Relaxed structures: Fm-3m Xe(100) on Fm-3m PbTe(100)

5 cells of Xe(100) on 4 of PbTe(100), with [031] along [011]; the film is strained by −4.9% and −4.9% in the plane and +5.7% along its normal. The learned potential PET-MAD placed the film on the substrate, for up to three pairs of terminations. DFT then relaxed up to 6 Å on each side of the interface, with the rest of the substrate held and the rest of the film rigid, and the same atoms of each slab alone.

The interface (Pb28Te28Xe30), relaxed in r2SCAN+rVV10:
86
Lattice="9.2034 0 0 0 9.2034 0 0 0 53.76" pbc="T T F"
Te 2.296 2.303 6.987
Te 6.898 2.303 6.987
Te 2.296 6.905 6.987
Te 6.898 6.905 6.987
Pb 4.596 0.011 7.137
Pb 9.198 0.011 7.137
Pb 4.596 4.613 7.137
Pb 9.198 4.613 7.137
Pb 2.304 2.302 10.109
Pb 6.905 2.302 10.109
Pb 2.304 6.903 10.109
Pb 6.905 6.903 10.109
Te 0 4.597 10.209
Te 4.601 4.597 10.209
Te 0 9.199 10.209
Te 4.601 9.199 10.209
Pb 0 0 13.502
Pb 4.602 0 13.502
Te 2.301 2.301 13.502
Te 6.902 2.301 13.502
Pb 0 4.602 13.502
Pb 4.602 4.602 13.502
Te 2.301 6.902 13.502
Te 6.902 6.902 13.502
Te 0 0 16.756
Te 4.602 0 16.756
Pb 2.301 2.301 16.756
Pb 6.902 2.301 16.756
Te 0 4.602 16.756
Te 4.602 4.602 16.756
Pb 2.301 6.902 16.756
Pb 6.902 6.902 16.756
Pb 0 0 20.01
Pb 4.602 0 20.01
Te 2.301 2.301 20.01
Te 6.902 2.301 20.01
Pb 0 4.602 20.01
Pb 4.602 4.602 20.01
Te 2.301 6.902 20.01
Te 6.902 6.902 20.01
Te 4.59 4.589 23.33
Te 9.198 4.589 23.313
Te 4.589 9.191 23.314
Te 9.197 9.19 23.267
Pb 2.299 2.295 23.404
Pb 6.895 2.292 23.413
Pb 2.303 6.892 23.413
Pb 6.897 6.89 23.417
Pb 9.191 9.189 26.322
Pb 4.597 4.59 26.401
Pb 9.192 4.593 26.386
Pb 4.598 9.191 26.384
Te 2.282 2.287 26.512
Te 6.893 2.28 26.522
Te 2.29 6.898 26.528
Te 6.902 6.894 26.531
Xe 9.197 9.187 30.323
Xe 3.766 1.828 30.454
Xe 7.371 3.741 30.453
Xe 1.838 5.429 30.459
Xe 5.44 7.337 30.462
Xe 6.439 0.89 33.68
Xe 0.907 2.736 33.665
Xe 4.598 4.579 33.704
Xe 8.275 6.434 33.684
Xe 2.74 8.265 33.676
Xe 3.677 1.827 36.946
Xe 7.358 3.668 36.946
Xe 1.836 5.509 36.946
Xe 5.518 7.349 36.946
Xe 9.199 9.19 36.946
Xe 6.438 0.907 40.179
Xe 0.916 2.748 40.179
Xe 4.597 4.588 40.179
Xe 8.279 6.429 40.179
Xe 2.757 8.27 40.179
Xe 3.672 1.815 43.462
Xe 7.354 3.656 43.462
Xe 1.832 5.496 43.462
Xe 5.513 7.337 43.462
Xe 9.195 9.178 43.462
Xe 6.429 0.901 46.773
Xe 0.907 2.742 46.773
Xe 4.588 4.583 46.773
Xe 8.27 6.423 46.773
Xe 2.748 8.264 46.773

The strained slab of Fm-3m Xe(100) alone (Xe30), relaxed in r2SCAN+rVV10:
30
Lattice="9.2034 0 0 0 9.2034 0 0 0 30.24" pbc="T T F"
Xe 3.668 1.817 6.935
Xe 7.355 3.659 6.92
Xe 1.829 5.499 6.945
Xe 5.509 7.339 6.934
Xe 9.191 9.176 6.931
Xe 6.432 0.906 10.214
Xe 0.91 2.746 10.222
Xe 4.593 4.585 10.214
Xe 8.266 6.421 10.223
Xe 2.753 8.267 10.228
Xe 3.677 1.827 13.492
Xe 7.358 3.668 13.492
Xe 1.836 5.509 13.492
Xe 5.518 7.349 13.492
Xe 9.199 9.19 13.492
Xe 6.438 0.907 16.725
Xe 0.916 2.748 16.725
Xe 4.597 4.588 16.725
Xe 8.279 6.429 16.725
Xe 2.757 8.27 16.725
Xe 3.672 1.815 20.008
Xe 7.354 3.656 20.008
Xe 1.832 5.496 20.008
Xe 5.513 7.337 20.008
Xe 9.195 9.178 20.008
Xe 6.429 0.901 23.32
Xe 0.907 2.742 23.32
Xe 4.588 4.583 23.32
Xe 8.27 6.423 23.32
Xe 2.748 8.264 23.32
